Relaxed structures: amorphous La0.5Y0.5O0.91N0.39 on 4H-SiC

The learned potential PET-MAD made the insulator by melting and quenching. DFT then relaxed each cell, the stacks only partly.

A periodic stack with two interfaces, and hydrogen caps where the channel is cut (C120H24La19N18O42Si120Y19), relaxed in r2SCAN:
362
Lattice="9.2284 5.328 0 -9.2284 5.328 0 0 0 47.4375" pbc="T T T"
Si 1.618 2.639 0.002
Si 3.087 5.31 0.015
Si 6.085 5.318 0.027
C -3.056 7.129 0.55
Si 4.592 7.993 0.451
C 0.015 1.803 0.596
C -7.681 4.446 0.603
C -4.611 4.445 0.646
C -1.54 4.422 0.595
C 1.561 4.43 0.625
C 7.694 4.495 0.558
C -6.11 7.055 0.61
C -0.015 7.111 0.557
C 3.049 7.096 0.648
C 6.143 7.096 0.643
C 4.596 4.424 0.657
Si 0.004 1.786 2.488
Si -7.693 4.447 2.493
Si -1.531 4.439 2.48
Si 1.542 4.434 2.503
Si 4.61 4.424 2.523
Si 7.692 4.44 2.475
Si -6.145 7.089 2.491
Si -3.063 7.111 2.458
Si -0.014 7.108 2.464
Si -3.065 1.774 2.564
Si -4.613 4.454 2.555
Si 3.061 7.097 2.567
C -1.538 0.888 3.142
C 1.538 0.888 3.142
C -6.152 3.552 3.142
C -3.076 3.552 3.142
C 0 3.552 3.142
C 3.076 3.552 3.142
C 6.152 3.552 3.142
C -4.614 6.216 3.142
C -1.538 6.216 3.142
C 1.538 6.216 3.142
C 4.614 6.216 3.142
C 0 8.88 3.142
Si -1.538 0.888 5.036
Si 1.538 0.888 5.036
Si -6.152 3.552 5.036
Si -3.076 3.552 5.036
Si 0 3.552 5.036
Si 3.076 3.552 5.036
Si 6.152 3.552 5.036
Si -4.614 6.216 5.036
Si -1.538 6.216 5.036
Si 1.538 6.216 5.036
Si 4.614 6.216 5.036
Si 0 8.88 5.036
C -3.076 1.776 5.666
C 0 1.776 5.666
C 3.076 1.776 5.666
C -7.69 4.44 5.666
C -4.614 4.44 5.666
C -1.538 4.44 5.666
C 1.538 4.44 5.666
C 4.614 4.44 5.666
C 7.69 4.44 5.666
C -3.076 7.104 5.666
C 0 7.104 5.666
C 3.076 7.104 5.666
Si -3.076 1.776 7.554
Si 0 1.776 7.554
Si 3.076 1.776 7.554
Si -7.69 4.44 7.554
Si -4.614 4.44 7.554
Si -1.538 4.44 7.554
Si 1.538 4.44 7.554
Si 4.614 4.44 7.554
Si 7.69 4.44 7.554
Si -3.076 7.104 7.554
Si 0 7.104 7.554
Si 3.076 7.104 7.554
C 0 0 8.178
C -4.614 2.664 8.178
C -1.538 2.664 8.178
C 1.538 2.664 8.178
C 4.614 2.664 8.178
C -6.152 5.328 8.178
C -3.076 5.328 8.178
C 0 5.328 8.178
C 3.076 5.328 8.178
C 6.152 5.328 8.178
C -1.538 7.992 8.178
C 1.538 7.992 8.178
Si 0 0 10.071
Si -4.614 2.664 10.071
Si -1.538 2.664 10.071
Si 1.538 2.664 10.071
Si 4.614 2.664 10.071
Si -6.152 5.328 10.071
Si -3.076 5.328 10.071
Si 0 5.328 10.071
Si 3.076 5.328 10.071
Si 6.152 5.328 10.071
Si -1.538 7.992 10.071
Si 1.538 7.992 10.071
C -3.076 1.776 10.702
C 0 1.776 10.702
C 3.076 1.776 10.702
C -7.69 4.44 10.702
C -4.614 4.44 10.702
C -1.538 4.44 10.702
C 1.538 4.44 10.702
C 4.614 4.44 10.702
C 7.69 4.44 10.702
C -3.076 7.104 10.702
C 0 7.104 10.702
C 3.076 7.104 10.702
H -3.076 1.776 11.772
H 0 1.776 11.772
H 3.076 1.776 11.772
H -7.69 4.44 11.772
H -4.614 4.44 11.772
H -1.538 4.44 11.772
H 1.538 4.44 11.772
H 4.614 4.44 11.772
H 7.69 4.44 11.772
H -3.076 7.104 11.772
H 0 7.104 11.772
H 3.076 7.104 11.772
H -3.076 1.776 15.632
H 0 1.776 15.632
H 3.076 1.776 15.632
H -7.69 4.44 15.632
H -4.614 4.44 15.632
H -1.538 4.44 15.632
H 1.538 4.44 15.632
H 4.614 4.44 15.632
H 7.69 4.44 15.632
H -3.076 7.104 15.632
H 0 7.104 15.632
H 3.076 7.104 15.632
C -3.076 1.776 16.702
C 0 1.776 16.702
C 3.076 1.776 16.702
C -7.69 4.44 16.702
C -4.614 4.44 16.702
C -1.538 4.44 16.702
C 1.538 4.44 16.702
C 4.614 4.44 16.702
C 7.69 4.44 16.702
C -3.076 7.104 16.702
C 0 7.104 16.702
C 3.076 7.104 16.702
Si 0 0 17.333
Si -4.614 2.664 17.333
Si -1.538 2.664 17.333
Si 1.538 2.664 17.333
Si 4.614 2.664 17.333
Si -6.152 5.328 17.333
Si -3.076 5.328 17.333
Si 0 5.328 17.333
Si 3.076 5.328 17.333
Si 6.152 5.328 17.333
Si -1.538 7.992 17.333
Si 1.538 7.992 17.333
C 0 0 19.227
C -4.614 2.664 19.227
C -1.538 2.664 19.227
C 1.538 2.664 19.227
C 4.614 2.664 19.227
C -6.152 5.328 19.227
C -3.076 5.328 19.227
C 0 5.328 19.227
C 3.076 5.328 19.227
C 6.152 5.328 19.227
C -1.538 7.992 19.227
C 1.538 7.992 19.227
Si -3.076 1.776 19.85
Si 0 1.776 19.85
Si 3.076 1.776 19.85
Si -7.69 4.44 19.85
Si -4.614 4.44 19.85
Si -1.538 4.44 19.85
Si 1.538 4.44 19.85
Si 4.614 4.44 19.85
Si 7.69 4.44 19.85
Si -3.076 7.104 19.85
Si 0 7.104 19.85
Si 3.076 7.104 19.85
C -3.076 1.776 21.738
C 0 1.776 21.738
C 3.076 1.776 21.738
C -7.69 4.44 21.738
C -4.614 4.44 21.738
C -1.538 4.44 21.738
C 1.538 4.44 21.738
C 4.614 4.44 21.738
C 7.69 4.44 21.738
C -3.076 7.104 21.738
C 0 7.104 21.738
C 3.076 7.104 21.738
Si -1.538 0.888 22.369
Si 1.538 0.888 22.369
Si -6.152 3.552 22.369
Si -3.076 3.552 22.369
Si 0 3.552 22.369
Si 3.076 3.552 22.369
Si 6.152 3.552 22.369
Si -4.614 6.216 22.369
Si -1.538 6.216 22.369
Si 1.538 6.216 22.369
Si 4.614 6.216 22.369
Si 0 8.88 22.369
C -1.538 0.888 24.262
C 1.538 0.888 24.262
C -6.152 3.552 24.262
C -3.076 3.552 24.262
C 0 3.552 24.262
C 3.076 3.552 24.262
C 6.152 3.552 24.262
C -4.614 6.216 24.262
C -1.538 6.216 24.262
C 1.538 6.216 24.262
C 4.614 6.216 24.262
C 0 8.88 24.262
Si -7.677 4.432 24.84
Si -1.536 9.752 24.819
Si -3.083 1.787 24.861
Si 0.016 1.788 24.87
Si -1.557 4.431 24.936
Si 1.536 4.446 24.949
Si 4.591 4.442 24.865
Si -4.636 4.451 24.944
Si -3.071 7.099 24.927
Si -0.001 7.071 24.924
Si 3.079 7.106 24.912
Si -6.125 7.113 24.969
C 1.536 9.736 26.712
C -3.065 1.769 26.775
C 0.042 1.784 26.816
C -1.626 4.38 26.826
C -4.688 4.473 26.831
C 4.57 4.468 26.763
C 0.008 7.038 26.8
C -3.044 7.138 26.806
C 3.102 7.124 26.777
C -1.534 9.744 26.799
C 3.132 1.817 26.888
C 1.514 4.445 26.851
Si -9.191 5.313 27.026
Si 6.125 5.316 27.024
Si 1.543 7.957 27.359
Si -1.531 2.599 27.476
Si -4.6 2.708 27.498
Si 1.613 2.705 27.529
Si -3.167 5.377 27.461
Si 3.026 5.383 27.489
Si -1.478 7.926 27.466
Si 4.735 2.764 27.588
Si -0.104 5.203 27.579
Si -6.267 5.37 27.569
O 1.576 8.013 28.968
O -1.473 2.27 29.106
O 1.55 2.644 29.147
O -3.354 5.524 29.066
O 3.096 5.497 29.1
O -1.244 8.05 29.07
N -4.319 2.674 29.172
N 5.023 3.156 29.23
N -0.402 4.999 29.232
N -6.77 5.402 29.212
Y 0.29 1.116 30.154
La 5.08 5.944 30.193
Y 0.34 6.758 30.22
Y -2.28 4.123 30.252
La -6.038 3.546 30.532
La -5.642 7.153 30.599
Y -2.51 8.497 30.817
N 7.736 5.176 31.411
O -4.648 5.129 31.69
O -1.245 7.039 31.824
O 1.407 1.532 31.917
N 1.687 7.41 31.937
O 4.958 3.125 32.331
N 4.934 7.103 32.318
O -1.941 3.808 32.572
La 0.417 9.073 33.048
La 7.061 6.504 33.215
Y -4.083 4.016 33.386
La 2.911 6.458 33.471
Y -0.964 5.761 33.571
La 1.362 2.294 34.143
O 2.946 8.907 34.123
N 0.963 4.68 34.266
La -3.869 8.039 34.473
O -0.055 0.423 34.623
O -3.018 5.707 34.658
N -0.496 7.837 34.795
O 6.174 5.035 35.087
O -5.875 7.233 35.248
N -3.968 3.019 36.067
La -1.105 9.653 36.189
Y 1.07 5.183 36.315
La 3.013 8.866 36.312
O 2.873 6.489 36.41
Y -3.144 4.925 36.681
La 5.155 6.125 37.032
O 1.309 3.141 37.055
O 4.854 3.48 37.241
O -0.992 5.072 37.397
Y 3.203 2.071 37.521
O -5.093 5.345 37.613
O 7.767 6.045 38.098
O -1.346 8.468 38.31
La -0.555 2.826 38.544
Y -0.656 6.549 39.033
La 5.709 3.52 39.363
O 4.955 5.685 39.586
O 1 1.545 39.703
La -0.009 10.044 39.69
O -5.31 7.434 39.817
O 0.914 7.825 39.924
O 0.434 4.849 40.204
N -2.671 3.43 40.369
O -2.378 6.648 40.399
La -4.296 5.244 40.756
Y 6.207 6.568 41.095
La 2.142 2.563 41.437
N 7.645 4.68 41.352
Y 1.665 6.457 41.444
Y -1.168 4.454 41.719
Y -1.869 7.927 42.119
O -0.053 2.775 42.578
O -6.153 5.996 42.577
N -0.2 6.442 42.766
O 2.56 4.72 42.931
O -3.109 5.134 42.949
O 2.543 7.812 43.013
O -3.803 8.229 43.067
O 5.64 6.347 43.243
La -7.459 4.418 44.112
Y 4.405 4.531 44.204
Y -4.699 6.451 44.347
La 7.568 5.235 44.455
Y 1.65 6.298 44.469
La -3.733 3.147 44.643
Y 0.158 3.156 44.708
Y -1.551 6.255 44.679
N -1.53 8.292 45.505
N -1.732 2.464 45.622
N -6 5.092 45.602
O 0.184 0.133 45.748
N -3.201 5.224 45.691
N 0.069 5.195 45.667
O 1.775 2.587 45.823
O 4.544 2.801 45.752
O 3.136 5.435 45.813
O 5.845 5.417 45.84
O 1.644 7.994 45.798
Si -1.532 8.078 47.222
Si -1.554 2.649 47.341
Si -6.133 5.282 47.307
Si 0.048 0.046 47.399
Si 4.613 2.667 47.39
Si -3.068 5.328 47.375
Si 0.016 5.296 47.382
Si 1.516 8.013 47.427
